Relaxed structures from a DFT study of an O vacancy holding one H in amorphous In-Ga-Zn oxide (In:Ga:Zn = 2:1:1)

They can include metastable forms and reference structures, such as a clean host or a free molecule. Learned potentials proposed many of the starting structures, and made any amorphous part.

A periodic cell (Ga18HIn36O98Zn18, charge +1), relaxed in HSE06:
171
Lattice="12.996 0 0 0 12.996 0 0 0 12.996" pbc="T T T"
O 2.939 6.379 0.043
In 0.781 6.696 0.001
O 3.353 1.135 0.069
O 6.064 5.396 0.164
O 5.353 8.291 0.24
Zn 4.174 11.642 0.157
O 11.028 12.452 0.222
O 10.474 2.133 0.364
In 10.388 6.332 0.355
In 7.342 8.668 0.433
O 8.406 12.458 0.458
O 5.563 12.825 0.865
Zn 8.989 3.452 1.03
In 12.132 3.465 1.047
Ga 9.786 0.545 1.228
Zn 6.097 3.728 1.212
In 4.688 6.617 1.187
O 1.049 10.427 1.218
Zn 2.441 4.33 1.386
O 8.138 1.762 1.504
O 0.575 5.035 1.51
O 8.64 7.299 1.457
Ga 2.484 9.063 1.476
O 10.473 4.632 1.733
Zn 7.048 11.918 1.83
O 1.127 0.427 1.856
O 1.064 7.853 1.867
O 3.651 10.699 1.891
In 4.228 1.179 1.973
O 11.418 7.265 1.951
O 6.972 9.99 1.994
O 7.641 4.304 2.291
O 3.92 5.228 2.445
O 3.772 8.121 2.49
O 10.717 10.059 2.539
O 2.777 2.79 2.59
Ga 7.756 6.052 2.591
In 12.731 9.498 2.598
In 2.03 11.807 2.72
O 5.529 2.585 2.805
O 12.179 2.401 2.879
In 5.168 9.595 2.902
O 10.046 0.264 3.041
O 6.266 7.061 2.986
In 9.896 8.2 3.001
In 0.078 6.407 3.15
In 1.128 1.877 3.458
In 7.437 1.923 3.463
O 6.82 12.873 3.515
Ga 10.222 4.753 3.557
O 3.325 0.265 3.691
Zn 4.199 3.711 3.687
Zn 10.144 11.409 3.812
Ga 10.832 1.698 3.89
O 9.053 6.178 3.92
Zn 3.488 6.576 3.9
H 5.995 6.774 3.881
O 0.873 10.706 3.931
O 9.598 3.121 4.148
O 11.75 5.285 4.358
O 12.72 8.203 4.397
O 1.683 6.183 4.459
O 5.793 10.156 4.782
O 9.599 8.732 4.922
Ga 6.766 11.787 4.993
O 0.891 3.135 5.149
O 0.996 0.556 5.243
O 4.057 4.741 5.265
O 3.551 7.989 5.26
O 8.599 11.511 5.275
O 11.388 11.231 5.383
Ga 2.894 0.43 5.523
O 7.426 2.298 5.492
O 10.96 1.293 5.659
Zn 8.849 6.917 5.823
In 11.51 9.072 5.844
In 0.463 11.561 5.797
In 2.022 4.635 5.875
In 1.565 7.871 5.919
In 5.4 8.411 6.03
O 2.712 11.686 6.106
Ga 11.785 5.522 6.192
Zn 12.761 2.026 6.273
Zn 10.195 12.609 6.287
In 9.22 3.148 6.367
In 5.919 5.288 6.396
Zn 8.82 9.941 6.371
O 5.757 12.544 6.354
O 10.714 6.964 6.569
O 7.533 8.457 6.61
O 3.743 1.593 6.699
In 5.884 1.673 6.711
O 8.223 5.089 6.795
O 0.423 6.102 6.75
O 0.539 9.541 6.762
O 11.185 3.969 6.909
In 4.258 11.456 7.42
O 10.443 9.582 7.619
O 5.525 3.639 7.711
O 4.629 9.399 7.722
O 2.316 4.503 7.905
O 2.261 7.542 8.017
O 12.748 11.947 8.01
O 9.476 12.265 7.994
O 5.864 6.816 8.083
O 12.712 1.935 8.184
O 9.645 2.435 8.278
Zn 10.56 7.75 8.313
O 7.041 1.408 8.43
Ga 7.229 8.021 8.361
In 3.577 3.07 8.558
In 1.105 10.403 8.62
Ga 11.373 3.156 8.696
Zn 8.49 5.352 8.709
In 1.051 6 8.76
O 2.397 12.178 8.828
Ga 3.578 8.416 8.907
In 10.963 11.194 8.995
O 8.814 7.289 9.063
In 0.908 0.595 9.179
In 8.86 0.775 9.317
O 5.096 11.708 9.303
Zn 6.613 3.06 9.548
O 12.578 4.523 9.506
O 12.056 7.257 9.516
Zn 5.825 0.416 9.563
O 7.448 9.332 9.573
Zn 5.351 5.899 9.663
O 9.976 4.804 9.814
O 4.88 2.025 9.917
O 2.611 9.679 9.872
O 2.103 2.275 10.023
O 7.059 4.913 10.129
O 4.157 4.585 10.338
O 12.797 10.154 10.256
O 4.328 7.546 10.401
Zn 3.412 11.468 10.38
Ga 11.406 5.764 10.511
O 10.245 12.637 10.537
O 11.097 2.596 10.589
O 10.258 9.741 10.553
In 6.588 10.8 10.623
Ga 8.795 8.413 10.727
O 7.214 12.742 10.845
O 8.187 2.215 10.918
O 1.404 5.813 10.86
Ga 11.771 8.613 10.854
Ga 9.515 3.459 11.036
In 0.783 3.607 11.019
O 0.26 0.097 11.105
Ga 3.095 5.463 11.493
O 10.345 7.337 11.5
In 3.987 2.545 11.688
O 7.62 7.35 11.743
O 4.881 10.461 11.692
In 11.495 0.955 11.775
Ga 4.252 8.717 11.83
Ga 7.358 5.549 11.871
O 8.149 9.942 12.026
In 1.093 10.175 12.015
In 9.668 11.344 12.103
O 2.465 11.776 12.093
O 12.01 5.352 12.263
O 12.873 8.429 12.292
O 2.55 3.86 12.419
O 8.947 4.667 12.421
In 7.091 0.97 12.609
O 0.166 2.378 12.602
O 2.648 8.92 12.642
O 5.804 2.566 12.715
In 1.412 0.562 12.799

A periodic cell (Ga18HIn36O98Zn18, charge +1), relaxed in r2SCAN:
171
Lattice="12.996 0 0 0 12.996 0 0 0 12.996" pbc="T T T"
O 3.406 1.135 0.039
In 0.815 6.737 0.003
O 5.952 5.389 0.058
O 2.972 6.325 0.142
O 10.391 2.297 0.151
Zn 4.247 11.611 0.172
O 5.33 8.39 0.317
O 11.041 12.544 0.272
In 10.342 6.356 0.386
In 7.355 8.661 0.444
O 8.422 12.528 0.446
O 5.627 12.826 0.822
In 12.113 3.547 0.979
Zn 8.883 3.608 1.131
Ga 9.768 0.667 1.191
O 1.107 10.454 1.2
Zn 6.042 3.823 1.272
In 4.751 6.654 1.265
Zn 2.469 4.392 1.366
O 8.184 1.856 1.528
O 0.584 5.058 1.525
O 8.643 7.314 1.472
Ga 2.499 9.071 1.486
O 10.446 4.67 1.778
Zn 7.083 11.93 1.82
O 1.175 0.369 1.864
In 4.297 1.182 1.933
O 1.038 7.877 1.854
O 3.758 10.661 1.879
O 11.394 7.326 1.96
O 7.134 10.025 2.013
O 7.548 4.467 2.36
O 2.779 2.785 2.506
O 3.994 5.183 2.477
O 10.728 10.164 2.485
O 3.674 8.124 2.579
In 12.741 9.54 2.564
O 12.158 2.359 2.748
Ga 7.581 6.227 2.738
In 2.151 11.779 2.737
O 5.559 2.586 2.84
In 5.318 9.414 2.843
O 6.159 7.299 2.874
In 9.851 8.327 2.94
O 10.003 0.323 3.017
In 0.047 6.438 3.149
In 1.119 1.878 3.375
In 7.471 1.929 3.501
O 6.816 12.891 3.493
Ga 10.135 4.84 3.59
O 3.397 0.295 3.683
Zn 4.149 3.629 3.678
Ga 10.842 1.742 3.834
Zn 10.134 11.469 3.794
Zn 3.524 6.543 3.87
O 0.915 10.709 3.922
O 8.975 6.267 3.991
O 9.596 3.15 4.125
O 11.694 5.328 4.376
O 1.686 6.224 4.447
O 12.727 8.237 4.377
O 5.81 10.164 4.749
O 9.616 8.882 4.889
O 0.766 3.177 5.034
Ga 6.759 11.806 4.972
O 1.011 0.606 5.214
O 3.858 4.531 5.287
O 8.603 11.562 5.278
O 3.703 7.686 5.445
O 11.405 11.29 5.364
Ga 2.913 0.462 5.49
O 7.514 2.242 5.546
O 10.934 1.323 5.632
Zn 8.913 7.171 5.747
In 11.545 9.12 5.828
In 0.497 11.595 5.779
In 1.861 4.641 5.886
In 1.605 7.862 5.913
O 2.721 11.703 6.047
In 5.416 8.565 6.086
Ga 11.744 5.537 6.213
Zn 12.795 2.036 6.252
In 5.538 5.279 6.289
Zn 10.207 12.611 6.297
In 9.417 2.906 6.362
Zn 8.846 10.042 6.442
O 5.78 12.563 6.356
H 7.733 4.958 6.536
O 10.705 7.017 6.555
O 7.548 8.472 6.603
In 5.907 1.691 6.732
O 0.574 9.547 6.72
O 3.743 1.541 6.76
O 0.393 6.138 6.763
O 11.291 3.938 6.944
O 8.628 4.925 6.928
In 4.221 11.579 7.452
O 10.459 9.584 7.62
O 5.482 3.642 7.723
O 4.549 9.502 7.743
O 2.319 4.56 7.911
O 12.816 11.942 7.987
O 9.49 12.219 7.997
O 5.739 6.951 8.068
O 2.212 7.642 8.065
O 12.802 1.934 8.152
O 9.78 2.317 8.306
Zn 10.569 7.755 8.32
Ga 7.244 7.969 8.365
O 7.094 1.457 8.453
In 3.553 3.069 8.567
In 1.165 10.345 8.593
Ga 11.453 3.128 8.737
In 1.047 6.048 8.799
O 2.471 12.144 8.809
Zn 8.583 5.266 8.863
Ga 3.605 8.425 8.944
In 11.028 11.185 9.012
O 8.824 7.227 9.053
In 0.961 0.563 9.159
O 5.151 11.742 9.318
In 8.888 0.742 9.367
Zn 6.647 3.083 9.55
O 12.628 4.539 9.534
O 12.051 7.232 9.518
O 7.507 9.328 9.528
Zn 5.866 0.448 9.584
Zn 5.333 5.893 9.606
O 4.931 2.051 9.945
O 2.125 2.246 10.023
O 10.015 4.687 9.961
O 2.629 9.683 9.952
O 7.036 4.936 10.1
O 12.798 10.131 10.191
O 4.137 4.603 10.324
O 4.314 7.512 10.447
Zn 3.477 11.476 10.4
O 11.253 2.557 10.587
Ga 11.41 5.742 10.552
O 10.265 9.731 10.559
In 6.64 10.798 10.602
O 10.32 12.609 10.551
Ga 8.807 8.412 10.733
Ga 11.774 8.608 10.849
O 7.301 12.744 10.813
O 1.42 5.908 10.916
O 8.25 2.22 10.975
In 0.806 3.588 11.043
O 0.344 12.988 11.095
Ga 9.679 3.335 11.304
Ga 3.131 5.524 11.516
O 10.347 7.317 11.494
In 4.023 2.597 11.704
O 7.589 7.363 11.721
O 4.921 10.451 11.67
In 11.603 0.913 11.769
Ga 7.332 5.548 11.866
Ga 4.263 8.724 11.853
O 8.165 9.951 12.026
In 1.14 10.174 11.972
In 9.686 11.365 12.145
O 2.546 11.752 12.108
O 11.991 5.308 12.311
O 12.857 8.47 12.299
O 2.53 3.88 12.393
O 8.915 4.717 12.476
In 7.12 1.028 12.579
O 0.199 2.324 12.636
O 2.637 8.851 12.646
In 1.474 0.523 12.812
O 5.812 2.604 12.794

A periodic cell (Ga18HIn36O98Zn18, charge +1), relaxed in HSE06:
171
Lattice="12.996 0 0 0 12.996 0 0 0 12.996" pbc="T T T"
O 3.383 1.168 0.037
O 5.939 5.376 0.037
In 0.809 6.724 0.019
O 2.964 6.363 0.103
O 10.408 2.256 0.22
Zn 4.229 11.586 0.178
O 11.017 12.525 0.25
O 5.342 8.356 0.28
In 10.348 6.358 0.385
In 7.352 8.66 0.447
O 8.408 12.538 0.451
O 5.589 12.837 0.825
In 12.113 3.543 0.993
Zn 8.908 3.583 1.131
Ga 9.771 0.654 1.202
In 4.748 6.644 1.243
O 1.1 10.448 1.214
Zn 6.068 3.81 1.252
Zn 2.454 4.379 1.363
O 0.58 5.065 1.528
O 8.666 7.343 1.477
Ga 2.502 9.069 1.485
O 8.172 1.847 1.556
O 10.453 4.668 1.772
Zn 7.047 11.937 1.814
O 1.184 0.376 1.855
In 4.267 1.191 1.926
O 1.039 7.881 1.862
O 3.744 10.653 1.894
O 11.403 7.291 1.965
O 7.075 10.031 1.983
O 7.561 4.484 2.323
O 2.761 2.778 2.515
O 3.959 5.199 2.454
O 10.76 10.139 2.507
O 3.687 8.117 2.553
In 12.766 9.55 2.595
Ga 7.599 6.235 2.717
In 2.147 11.784 2.725
O 12.173 2.37 2.767
O 5.546 2.582 2.824
O 6.165 7.288 2.829
In 9.897 8.305 2.949
In 5.31 9.397 2.856
O 10.036 0.316 3.017
In 0.056 6.449 3.16
In 1.116 1.866 3.388
In 7.433 1.899 3.501
O 6.815 12.87 3.51
Ga 10.15 4.847 3.583
O 3.387 0.291 3.674
Zn 4.142 3.648 3.652
Ga 10.841 1.751 3.832
Zn 10.166 11.464 3.797
Zn 3.509 6.561 3.862
O 0.93 10.73 3.928
O 8.982 6.265 3.979
O 9.617 3.166 4.137
O 11.699 5.347 4.379
O 12.725 8.25 4.382
O 1.679 6.241 4.47
O 5.827 10.133 4.75
O 9.646 8.864 4.886
O 0.787 3.159 5.048
Ga 6.765 11.78 4.982
O 1.019 0.594 5.218
O 3.853 4.547 5.267
O 8.611 11.549 5.279
O 3.7 7.736 5.418
O 11.43 11.283 5.375
Ga 2.92 0.455 5.486
O 7.515 2.231 5.533
O 10.93 1.328 5.627
Zn 8.927 7.166 5.742
In 11.562 9.121 5.839
In 0.517 11.586 5.787
In 1.866 4.636 5.873
In 1.628 7.851 5.953
In 5.415 8.555 6.104
O 2.727 11.711 6.07
Ga 11.748 5.536 6.218
Zn 12.788 2.036 6.26
In 5.551 5.253 6.256
Zn 10.22 12.606 6.298
In 9.425 2.914 6.352
Zn 8.861 10.022 6.422
O 5.787 12.539 6.364
H 7.745 4.955 6.535
O 10.714 7.013 6.569
O 7.549 8.474 6.604
O 3.769 1.529 6.741
In 5.923 1.668 6.731
O 0.6 9.54 6.742
O 0.398 6.124 6.773
O 11.297 3.936 6.944
O 8.632 4.919 6.926
In 4.22 11.577 7.464
O 10.476 9.591 7.615
O 5.478 3.619 7.706
O 4.54 9.507 7.734
O 2.293 4.504 7.89
O 12.797 11.934 8.006
O 9.507 12.241 8.005
O 5.748 6.99 8.076
O 2.254 7.563 8.056
O 12.78 1.916 8.165
O 9.764 2.336 8.297
Zn 10.58 7.765 8.329
Ga 7.249 8 8.37
O 7.089 1.443 8.455
In 3.562 3.063 8.559
In 1.14 10.376 8.616
Ga 11.446 3.123 8.741
In 1.061 6 8.79
O 2.445 12.16 8.821
Zn 8.583 5.304 8.854
Ga 3.6 8.421 8.93
In 11.011 11.191 9.02
O 8.824 7.258 9.056
In 0.951 0.576 9.178
O 5.133 11.75 9.326
In 8.892 0.758 9.357
Zn 6.625 3.086 9.536
O 12.052 7.234 9.535
O 7.499 9.342 9.549
Zn 5.869 0.448 9.599
O 12.622 4.516 9.551
Zn 5.34 5.908 9.596
O 4.918 2.05 9.946
O 10.018 4.723 9.949
O 2.618 9.678 9.912
O 2.125 2.259 10.011
O 7.041 4.941 10.095
O 12.806 10.145 10.233
O 4.136 4.615 10.302
O 4.298 7.518 10.44
Zn 3.454 11.463 10.4
O 11.185 2.553 10.594
Ga 11.428 5.744 10.559
O 10.272 9.734 10.553
In 6.622 10.802 10.609
O 10.299 12.618 10.551
Ga 8.811 8.422 10.745
O 7.284 12.736 10.833
O 1.419 5.859 10.897
Ga 11.777 8.61 10.864
O 8.233 2.213 10.965
In 0.841 3.597 11.043
O 0.323 0.056 11.108
Ga 9.629 3.37 11.244
Ga 3.137 5.53 11.501
O 10.349 7.337 11.514
In 4.036 2.603 11.703
O 7.609 7.359 11.736
O 4.91 10.447 11.665
In 11.571 0.933 11.783
Ga 4.26 8.716 11.847
Ga 7.33 5.551 11.864
O 8.168 9.951 12.033
In 1.128 10.173 12.002
In 9.658 11.383 12.131
O 2.518 11.762 12.11
O 11.99 5.334 12.32
O 12.882 8.447 12.294
O 2.566 3.89 12.394
O 8.909 4.7 12.465
In 7.115 1.018 12.587
O 0.194 2.365 12.625
O 2.649 8.893 12.648
In 1.464 0.548 12.808
O 5.822 2.588 12.779

A periodic cell (Ga18HIn36O98Zn18, charge +1), relaxed in r2SCAN:
171
Lattice="12.996 0 0 0 12.996 0 0 0 12.996" pbc="T T T"
O 5.896 5.343 0.034
In 0.741 6.673 0.015
O 3.329 0.974 0.13
O 10.322 2.311 0.128
O 5.646 2.482 0.106
Zn 4.19 11.637 0.113
O 2.895 6.23 0.206
O 11.007 12.565 0.235
O 5.324 8.32 0.258
In 10.294 6.31 0.356
In 7.334 8.64 0.364
O 8.416 12.518 0.462
O 5.637 12.757 0.778
In 12.045 3.534 0.981
Zn 8.803 3.622 1.146
O 1.116 10.411 1.103
Ga 9.751 0.675 1.199
In 4.721 6.62 1.244
Zn 5.958 3.876 1.415
O 8.617 7.318 1.432
Ga 2.501 9.022 1.411
O 8.146 1.854 1.518
Zn 2.45 4.358 1.491
O 0.546 5.025 1.542
O 10.379 4.67 1.792
O 1.025 7.851 1.826
O 3.742 10.602 1.787
Zn 7.074 11.848 1.776
O 1.056 0.359 1.855
In 4.404 1.19 1.931
O 11.399 7.31 1.893
O 7.147 9.948 1.97
O 10.796 10.266 2.328
O 7.523 4.533 2.367
O 4.09 5.11 2.491
O 3.664 8.069 2.505
In 12.763 9.525 2.503
O 2.84 2.778 2.638
In 2.14 11.767 2.612
Ga 7.577 6.287 2.746
In 9.869 8.442 2.738
O 12.14 2.427 2.782
In 5.291 9.383 2.78
O 6.101 7.276 2.942
O 9.968 0.393 3.035
O 5.597 2.547 2.999
In 0.071 6.412 3.168
In 1.102 1.887 3.352
O 6.782 12.8 3.442
In 7.509 1.791 3.513
O 3.45 0.176 3.57
Ga 10.073 4.889 3.608
Zn 4.233 3.644 3.821
O 0.935 10.688 3.83
Zn 10.14 11.43 3.801
Ga 10.813 1.814 3.87
Zn 3.658 6.548 3.917
O 8.931 6.334 4.029
O 9.532 3.202 4.183
O 11.68 5.309 4.353
O 1.783 6.142 4.419
O 12.82 8.208 4.381
O 9.767 9.089 4.639
O 5.844 10.14 4.644
Ga 6.84 11.729 4.932
O 1.058 0.58 5.136
O 0.912 3.178 5.07
O 8.688 11.682 5.234
O 3.657 7.877 5.335
O 11.459 11.342 5.348
Ga 2.956 0.365 5.353
O 4.205 4.759 5.378
O 7.474 2.079 5.547
O 11.068 1.402 5.625
Zn 8.937 7.58 5.568
In 0.544 11.572 5.687
In 11.566 9.167 5.768
In 2.031 4.65 5.901
In 1.603 7.859 5.856
O 2.725 11.625 5.975
In 5.381 8.697 6.057
Zn 12.913 1.992 6.217
Ga 11.7 5.581 6.179
Zn 10.342 12.761 6.29
In 9.134 3.107 6.41
O 10.669 7.107 6.431
O 5.869 12.375 6.38
O 7.809 8.928 6.53
O 3.779 1.35 6.664
In 5.907 1.48 6.743
O 0.383 6.083 6.721
O 0.598 9.566 6.678
In 5.736 5.069 6.831
Zn 8.958 10.487 6.779
O 10.956 4.157 7.035
O 7.858 4.736 7.026
O 6.132 7.119 7.262
In 4.177 11.61 7.437
O 10.614 9.595 7.64
O 4.471 9.519 7.74
O 5.404 3.285 7.848
O 2.224 4.4 7.936
O 9.502 12.112 7.915
O 2.175 7.559 8.028
O 12.795 11.988 7.979
O 12.757 1.981 8.111
Ga 7.44 8.087 8.115
O 9.732 2.197 8.195
H 4.439 5.709 8.185
Zn 10.622 7.737 8.242
O 7.059 1.326 8.497
In 1.133 10.377 8.54
Ga 11.341 3.111 8.661
In 3.515 3.03 8.75
Zn 8.472 5.262 8.764
In 0.992 5.973 8.773
O 2.441 12.155 8.775
Ga 3.518 8.428 8.893
O 8.862 7.223 8.963
In 11.084 11.164 9.049
In 0.896 0.568 9.13
In 8.853 0.678 9.331
O 5.12 11.716 9.305
O 12.528 4.497 9.514
O 12.037 7.173 9.487
O 7.483 9.28 9.481
Zn 6.615 3.008 9.603
Zn 5.158 5.837 9.627
Zn 5.833 0.399 9.682
O 9.868 4.68 9.939
O 2.555 9.663 9.924
O 4.907 1.962 10.133
O 2.045 2.193 10.076
O 6.889 4.963 10.068
O 12.774 10.09 10.145
O 4.447 7.587 10.29
Zn 3.448 11.456 10.36
O 11.103 2.523 10.518
O 4.09 4.443 10.509
Ga 11.311 5.697 10.51
O 10.271 12.581 10.504
O 10.248 9.694 10.558
In 6.614 10.754 10.562
Ga 8.789 8.371 10.662
Ga 11.749 8.557 10.809
O 7.313 12.688 10.844
O 1.386 5.77 10.915
O 8.11 2.24 10.989
In 0.696 3.552 11.043
O 0.26 12.981 11.053
Ga 9.576 3.331 11.293
O 10.326 7.264 11.452
O 4.897 10.429 11.644
In 11.529 0.926 11.732
Ga 3.023 5.319 11.653
O 7.586 7.339 11.677
Ga 7.256 5.537 11.827
Ga 4.286 8.688 11.784
In 3.958 2.499 11.863
In 1.158 10.082 11.89
O 8.136 9.943 11.973
O 2.483 11.717 12.035
In 9.644 11.361 12.14
O 12.861 8.4 12.233
O 11.929 5.24 12.284
O 2.41 3.735 12.529
O 8.836 4.709 12.469
In 7.078 1.016 12.616
O 0.093 2.283 12.617
O 2.65 8.748 12.57
In 1.372 0.462 12.798

A periodic cell (Ga18HIn36O98Zn18, charge +1), relaxed in HSE06:
171
Lattice="12.996 0 0 0 12.996 0 0 0 12.996" pbc="T T T"
O 5.906 5.325 0.05
In 0.722 6.669 0.043
O 3.323 1.002 0.114
O 5.682 2.474 0.078
Zn 4.188 11.621 0.105
O 10.349 2.265 0.204
O 2.883 6.259 0.193
O 5.335 8.273 0.213
O 10.979 12.537 0.203
In 10.301 6.299 0.354
In 7.33 8.638 0.369
O 8.406 12.525 0.468
O 5.614 12.775 0.78
In 12.054 3.525 1.004
Zn 8.857 3.581 1.145
O 1.114 10.393 1.09
Ga 9.763 0.652 1.213
In 4.724 6.603 1.239
Zn 6.041 3.841 1.39
O 8.654 7.345 1.428
Ga 2.51 9.017 1.395
Zn 2.437 4.358 1.5
O 8.143 1.837 1.554
O 0.54 5.032 1.551
O 1.067 0.371 1.827
O 10.398 4.666 1.796
O 1.034 7.85 1.842
O 3.736 10.59 1.774
Zn 7.045 11.864 1.778
In 4.381 1.201 1.916
O 11.423 7.274 1.885
O 7.092 9.963 1.934
O 7.571 4.538 2.348
O 10.838 10.234 2.341
O 4.021 5.155 2.513
O 3.681 8.074 2.485
In 12.792 9.521 2.511
In 2.131 11.765 2.55
O 2.841 2.766 2.634
Ga 7.607 6.291 2.717
In 9.929 8.412 2.742
O 12.169 2.438 2.81
In 5.289 9.375 2.78
O 6.128 7.272 2.861
O 10.017 0.376 3.034
O 5.592 2.551 2.967
In 0.069 6.417 3.183
In 1.118 1.872 3.357
O 3.455 0.14 3.516
In 7.475 1.765 3.521
O 6.791 12.777 3.474
Ga 10.079 4.882 3.611
Zn 4.242 3.672 3.796
O 0.97 10.686 3.794
Zn 10.176 11.415 3.804
Ga 10.829 1.808 3.878
Zn 3.587 6.586 3.897
O 8.936 6.328 4.021
O 9.563 3.201 4.215
O 11.676 5.326 4.362
O 12.825 8.217 4.397
O 1.749 6.14 4.455
O 9.797 9.069 4.623
O 5.859 10.098 4.643
Ga 6.869 11.684 4.947
O 1.093 0.542 5.109
O 0.979 3.14 5.091
O 8.717 11.655 5.226
Ga 2.982 0.293 5.297
O 3.611 7.893 5.332
O 11.506 11.32 5.347
O 4.197 4.731 5.397
O 7.46 2.098 5.538
O 11.123 1.368 5.61
Zn 8.944 7.59 5.563
In 0.585 11.533 5.645
In 11.567 9.166 5.78
In 2.04 4.645 5.912
In 1.58 7.849 5.893
O 2.74 11.574 5.958
In 5.311 8.717 6.074
Zn 12.939 1.966 6.213
Ga 11.689 5.589 6.188
Zn 10.407 12.74 6.304
In 9.107 3.136 6.414
O 10.67 7.116 6.445
O 5.943 12.319 6.418
O 7.838 8.935 6.542
O 3.849 1.174 6.635
In 5.931 1.441 6.745
O 0.369 6.073 6.741
O 0.601 9.576 6.697
In 5.712 5.061 6.842
Zn 8.971 10.496 6.795
O 10.93 4.17 7.035
O 7.819 4.733 7.042
O 6.114 7.144 7.234
In 4.171 11.676 7.437
O 10.634 9.611 7.647
O 4.434 9.562 7.741
O 5.368 3.252 7.828
O 2.226 4.417 7.943
O 9.518 12.123 7.918
O 2.175 7.535 8.033
O 12.759 12.01 8.022
O 12.755 1.994 8.11
Ga 7.416 8.112 8.106
O 9.721 2.21 8.177
H 4.468 5.685 8.187
Zn 10.609 7.755 8.254
O 7.059 1.327 8.505
In 1.094 10.424 8.551
Ga 11.334 3.115 8.651
In 3.526 3.112 8.821
Zn 8.454 5.301 8.764
In 0.979 5.965 8.777
O 2.407 12.179 8.766
Ga 3.483 8.461 8.883
O 8.838 7.252 8.962
In 0.882 0.595 9.137
In 11.071 11.169 9.07
In 8.859 0.69 9.312
O 5.09 11.753 9.317
O 12.511 4.489 9.526
O 12.025 7.178 9.498
O 7.434 9.269 9.501
Zn 6.599 3.015 9.595
Zn 5.834 0.422 9.705
Zn 5.171 5.881 9.651
O 9.863 4.71 9.922
O 2.512 9.683 9.907
O 2.036 2.228 10.067
O 6.89 4.968 10.082
O 4.899 1.987 10.153
O 12.76 10.104 10.176
O 4.43 7.619 10.263
Zn 3.415 11.465 10.349
O 11.049 2.516 10.519
O 4.096 4.482 10.526
Ga 11.312 5.705 10.519
O 10.245 12.591 10.502
O 10.235 9.686 10.554
In 6.586 10.762 10.551
Ga 8.771 8.376 10.667
Ga 11.74 8.557 10.823
O 1.371 5.739 10.908
O 7.301 12.679 10.855
O 8.101 2.23 10.981
In 0.699 3.563 11.044
O 0.245 0.056 11.057
Ga 9.535 3.36 11.228
O 10.325 7.266 11.465
O 4.885 10.429 11.631
In 11.502 0.942 11.748
Ga 3.001 5.329 11.662
O 7.606 7.326 11.699
Ga 7.263 5.532 11.843
Ga 4.288 8.688 11.775
In 3.982 2.525 11.884
In 1.158 10.075 11.891
O 8.12 9.942 11.97
O 2.459 11.731 12.033
In 9.6 11.377 12.117
O 12.879 8.381 12.224
O 11.925 5.252 12.29
O 2.432 3.742 12.538
O 8.842 4.683 12.463
In 7.085 1.001 12.62
O 0.084 2.318 12.608
O 2.659 8.768 12.559
In 1.375 0.496 12.776
